Relaxed surfaces of ZnCuTe2Cs3I2 (I-4m2)

Miller indices refer to the conventional cell with roughly a = 4.4 Å, c = 34.3 Å. A slab's termination, or an adsorbate's site, needn't be the most stable one. Unless it was free, the lattice is the bulk crystal's, which may come from another functional.

A (107) slab (12 Cs, 4 Cu, 8 I, 8 Te and 4 Zn atoms), relaxed in r2SCAN with the first 18 atoms held:
36
Lattice="4.4516 0 0 -2.2258 23.2056 0 0 0 27.9265" pbc="T T F"
Zn 2.226 20.217 11.489
Te 2.226 17.58 12.104
I 2.226 11.105 12.244
Cs 0 14.345 12.177
Cs 0 7.867 12.314
I 2.226 4.628 12.383
Cs 0 1.388 12.451
Te 0 21.359 12.524
Cu 0 18.722 13.138
Zn 2.226 17.228 14.788
Te 2.226 14.591 15.403
I 2.226 8.116 15.543
Cs 0 11.356 15.476
Cs 0 4.878 15.613
I 2.226 1.639 15.682
Cs 2.226 21.605 15.75
Te 0 18.37 15.823
Cu 0 15.733 16.437
Te 2.226 20.515 8.692
Zn 2.226 23.128 8.744
I 2.226 14.152 8.827
Te 2.226 1.264 8.936
Cs 0 17.22 8.915
I 2.226 7.772 9
Cs 0 10.977 9.057
Cs 0 4.649 9.156
Cu 0 20.914 10.018
Zn 2.226 14.193 18.124
Te 2.226 11.551 18.712
Cs 0 8.295 18.774
Cs 0 1.77 18.933
I 2.226 4.995 18.868
Cu 0 12.864 18.885
Cs 2.226 18.533 19.024
I 0 21.764 18.997
Te 0 15.44 19.098

A (112) slab (12 Cs, 4 Cu, 8 I, 8 Te and 4 Zn atoms), relaxed in r2SCAN with the first 14 atoms held:
36
Lattice="6.2956 0 0 0 17.4828 0 0 0 28.2103" pbc="T T F"
I 1.574 5.86 12.133
Cs 4.722 8.175 12.557
Cu 0 16.916 12.557
Zn 3.148 16.916 12.557
I 1.574 10.489 12.981
Cs 4.722 12.807 13.405
Te 1.574 15.116 13.828
Te 4.722 0.666 14.383
Cs 1.574 2.976 14.805
I 4.722 5.293 15.23
Cs 1.574 7.608 15.653
Zn 0 16.349 15.653
Cu 3.148 16.349 15.653
I 4.722 9.923 16.077
Te 4.715 1.553 8.242
Cs 1.586 3.849 8.345
I 4.723 6.41 8.806
Cs 1.573 8.681 9.351
I 4.717 11.086 9.741
Zn 5.973 0.294 10.009
Cu 3.449 0.31 10.085
Cs 1.564 13.368 10.144
Te 4.716 15.577 10.794
Te 1.572 1.333 11.429
Cs 4.718 3.752 11.61
Cs 1.57 12.03 16.601
Te 4.72 14.45 16.781
Te 1.568 0.206 17.416
Cs 4.712 2.415 18.066
Cu 0.301 15.472 18.125
Zn 2.825 15.489 18.202
I 1.57 4.697 18.469
Cs 4.721 7.101 18.859
I 1.576 9.373 19.405
Cs 4.734 11.933 19.865
Te 1.567 14.23 19.968

A (107) slab (24 Cs, 8 Cu, 16 I, 16 Te and 8 Zn atoms), relaxed in r2SCAN with the first 26 atoms held:
72
Lattice="8.9033 0 0 -2.2258 23.2056 0 0 0 29.576" pbc="T T F"
I 2.226 4.628 12.383
I 6.677 4.628 12.383
Cs 0 1.388 12.451
Cs 4.452 1.388 12.451
Te 0 21.359 12.524
Te 4.452 21.359 12.524
Cu 0 18.722 13.138
Cu 4.452 18.722 13.138
Zn 2.226 17.228 14.788
Zn 6.677 17.228 14.788
Te 2.226 14.591 15.403
Te 6.677 14.591 15.403
I 2.226 8.116 15.543
I 6.677 8.116 15.543
Cs 0 11.356 15.476
Cs 4.452 11.356 15.476
Cs 0 4.878 15.613
Cs 4.452 4.878 15.613
I 2.226 1.639 15.682
I 6.677 1.639 15.682
Cs 2.226 21.605 15.75
Cs 6.677 21.605 15.75
Te 0 18.37 15.823
Te 4.452 18.37 15.823
Cu 0 15.733 16.437
Cu 4.452 15.733 16.437
I 2.226 14.259 8.834
I 6.677 14.278 8.839
Te 6.677 20.59 8.831
Te 2.226 20.669 8.82
Zn 0 0.14 8.856
Cs 0.034 17.452 8.898
Cs 4.418 17.452 8.898
Te 2.257 1.312 9.013
Te 6.646 1.312 9.012
I 2.225 7.828 8.995
I 6.678 7.826 8.995
Cs -0.003 11.054 8.964
Cs 4.454 11.054 8.964
Cu 0.002 22.003 9.022
Cu 4.45 22.003 9.022
Cs 0 4.592 9.135
Cs 4.451 4.641 9.135
Zn 2.226 20.32 11.417
Zn 6.677 20.29 11.506
Cs 0.002 14.376 12.1
Cs 4.45 14.376 12.1
Te 2.226 17.605 12.136
Te 6.677 17.593 12.124
Cs 0 7.91 12.245
I 2.225 11.161 12.184
I 6.678 11.162 12.184
Cs 4.452 7.916 12.252
Zn 2.226 14.248 18.077
Zn 6.677 14.206 18.08
Cs 0.002 8.149 18.787
Cs 4.45 8.148 18.787
Te 2.226 11.626 18.772
Te 6.678 11.59 18.777
Cs 0 1.761 18.895
Cs 4.452 1.762 18.895
I 2.226 4.968 18.878
I 6.678 4.976 18.894
Cu -0.016 12.918 18.944
Cu 4.468 12.918 18.944
Cs 2.226 18.64 19.036
Cs 6.677 18.643 19.037
Te -0.004 15.473 19.096
Te 4.455 15.473 19.096
I 0.001 21.762 19.056
I 4.451 21.762 19.056
Zn 2.227 9.9 21.565

A (105) slab (9 Cs, 3 Cu, 6 I, 6 Te and 3 Zn atoms), relaxed in r2SCAN with the first 11 atoms held:
27
Lattice="4.4516 0 0 -2.2258 20.484 0 0 0 27.3982" pbc="T T F"
Te 0 9.685 11.734
Te 2.226 5.888 11.927
Cs 0 2.707 12.52
Cu 0 7.182 12.765
I 0 20.004 13.109
Cs 2.226 16.819 13.699
I 0 13.634 14.289
Zn 2.226 5.972 14.633
Cs 2.226 10.447 14.878
Te 0 7.267 15.471
Te 2.226 3.469 15.665
Te 2.226 8.209 8.114
Cs 0 5.083 8.705
I 2.226 1.935 9.349
Cu 0 8.719 9.323
Cs 2.226 19.326 9.9
I 0 16.17 10.504
Zn 2.226 8.345 10.741
Cs 2.226 12.978 10.977
Cs 0 0.055 16.286
Cu 0 4.867 16.609
I 0 17.48 16.957
Cs 2.226 14.308 17.429
Zn 2.226 4.398 18.079
I 0 11.214 18.137
Cs 2.226 8.177 18.633
Te 0 4.902 19.346

A (1 1 14) slab (18 Cs, 6 Cu, 12 I, 12 Te and 6 Zn atoms), relaxed in r2SCAN with the first 18 atoms held:
54
Lattice="6.2956 0 0 0 27.951 0 0 0 26.557" pbc="T T F"
Cs 1.574 12.565 12.149
Te 1.574 16.491 12.063
I 1.574 8.634 12.229
Cs 1.574 4.704 12.31
Cu 0 18.68 12.31
Zn 3.148 18.68 12.31
I 1.574 0.775 12.392
Cs 1.574 24.795 12.471
Te 1.574 20.869 12.557
Te 4.722 14.009 14
Cs 4.722 10.083 14.086
Cs 4.722 2.223 14.247
I 4.722 6.152 14.165
Zn 0 16.198 14.247
Cu 3.148 16.198 14.247
I 4.722 26.244 14.328
Cs 4.722 22.314 14.408
Te 4.722 18.387 14.494
Te 1.551 21.375 8.078
I 1.573 13.897 8.269
Cs 1.559 17.676 8.339
I 1.576 6.117 8.425
Cs 1.574 10.065 8.398
Cs 1.585 2.241 8.579
Te 1.59 25.672 8.624
Zn 2.838 23.486 8.991
Cu 0.305 23.471 9.073
Te 4.701 18.933 10.102
I 4.722 11.062 10.232
Cs 4.719 14.948 10.214
Zn 0.07 21.03 10.298
Cu 3.004 21.049 10.295
I 4.728 3.172 10.387
Cs 4.723 7.115 10.367
Cs 4.75 27.087 10.486
Te 4.721 23.196 10.749
Te 1.573 11.682 15.808
Cs 1.602 7.791 16.071
I 1.581 3.755 16.17
Cs 1.575 27.763 16.19
Zn 3.218 13.848 16.26
Cu 6.152 13.829 16.262
Cs 1.571 19.931 16.343
I 1.574 23.816 16.325
Te 1.553 15.945 16.455
Cu 3.453 11.407 17.484
Zn 5.986 11.392 17.566
Te 4.737 9.207 17.933
Cs 4.733 4.686 17.978
I 4.724 0.81 18.132
Cs 4.707 17.202 18.218
Cs 4.722 24.813 18.159
I 4.721 20.981 18.288
Te 4.698 13.503 18.479
